Relaxed surfaces of Mg2ZrSn2Se8 (P212121)

Miller indices refer to the conventional cell with roughly a = 11.1 Å, b = 11.1 Å, c = 11.1 Å. A slab's termination, or an adsorbate's site, needn't be the most stable one. Unless it was free, the lattice is the bulk crystal's, which may come from another functional.

A (011) slab (16 Mg, 64 Se, 16 Sn and 8 Zr atoms), relaxed in r2SCAN with the first 44 atoms held:
104
Lattice="11.013 0 0 0 15.7627 0 0 0 30.9051" pbc="T T F"
Mg 1.337 11.752 11.694
Se 9.541 15.703 11.744
Zr 1.29 3.744 11.802
Se 9.607 7.85 11.766
Zr 9.723 10.001 13.425
Se 6.913 1.81 13.61
Se 1.44 1.931 13.611
Mg 9.676 2.011 13.551
Mg 5.485 3.95 13.627
Sn 9.685 5.748 13.566
Se 1.37 5.841 13.575
Se 6.977 6.05 13.583
Se 6.979 9.714 13.637
Se 1.341 9.822 13.63
Mg 5.528 11.826 13.633
Se 1.322 13.701 13.613
Sn 9.695 13.67 13.586
Se 6.983 13.957 13.564
Se 9.536 7.891 15.381
Sn 1.328 11.762 15.431
Se 9.543 15.753 15.407
Sn 1.318 3.9 15.472
Se 9.691 3.928 15.502
Se 9.643 11.771 15.524
Se 4.184 7.841 15.638
Se 4.137 15.761 15.617
Sn 6.834 0.007 15.71
Sn 6.825 7.869 15.668
Se 4.036 11.779 15.733
Se 4.03 3.878 15.759
Se 6.848 1.948 17.51
Se 1.472 2.056 17.503
Mg 10.992 7.82 17.513
Se 6.947 9.839 17.529
Se 1.406 9.959 17.531
Se 6.829 13.831 17.527
Mg 0.021 15.707 17.507
Se 1.47 5.719 17.557
Se 6.876 5.929 17.565
Sn 4.179 6.022 17.574
Mg 4.17 9.759 17.589
Se 1.477 13.575 17.576
Sn 4.188 13.862 17.555
Zr 4.217 1.769 17.715
Se 9.471 8.211 7.245
Se 9.321 0.066 7.272
Se 4.865 8.386 7.287
Se 4.53 0.096 7.726
Sn 1.444 11.85 7.653
Se 4.188 12.034 7.755
Se 2.66 5.643 8.129
Sn 7.225 8.221 8.246
Sn 7.062 0.061 8.259
Mg 10.824 0.095 9.446
Mg 10.83 7.928 9.424
Zr 4.283 9.886 9.391
Se 1.564 9.879 9.524
Se 0.859 5.558 9.64
Se 6.976 5.982 9.6
Se 1.422 13.726 9.623
Sn 4.161 13.861 9.717
Se 1.492 2.006 9.802
Se 6.918 13.771 9.843
Mg 4.06 1.712 9.89
Se 6.868 2.096 9.872
Sn 4.424 6.068 9.905
Se 6.918 10.055 9.977
Se 4.092 8.028 11.444
Se 4.054 3.987 11.451
Se 4.072 11.768 11.466
Zr 6.814 0.121 11.553
Se 9.656 3.944 11.645
Se 9.614 11.817 11.603
Mg 6.834 7.947 11.666
Se 4.175 15.592 11.722
Se 9.495 3.892 19.292
Se 9.745 11.997 19.265
Se 4.182 3.925 19.398
Se 4.141 11.827 19.402
Se 9.468 7.733 19.471
Se 4.131 7.81 19.548
Se 4.041 15.717 19.517
Mg 6.762 0.023 19.606
Se 9.513 0.092 19.566
Mg 1.405 3.857 19.582
Zr 6.723 8.093 19.594
Mg 6.772 11.739 19.708
Zr 1.474 11.605 19.806
Mg 6.731 3.873 20.018
Mg 9.662 9.907 20.841
Sn 9.249 13.765 21.056
Sn 9.592 5.688 21.198
Zr 9.563 2.274 21.289
Se 1.686 13.829 21.288
Se 1.15 1.888 21.417
Se 7.136 9.846 21.437
Se 6.779 13.738 21.391
Se 7.016 1.815 21.539
Se 1.141 5.874 21.465
Se 7.039 6.049 21.466
Se 1.076 9.905 21.547
Se 10.966 13.638 22.881
Sn 1.239 3.819 23.279
Se 9.534 3.918 23.341
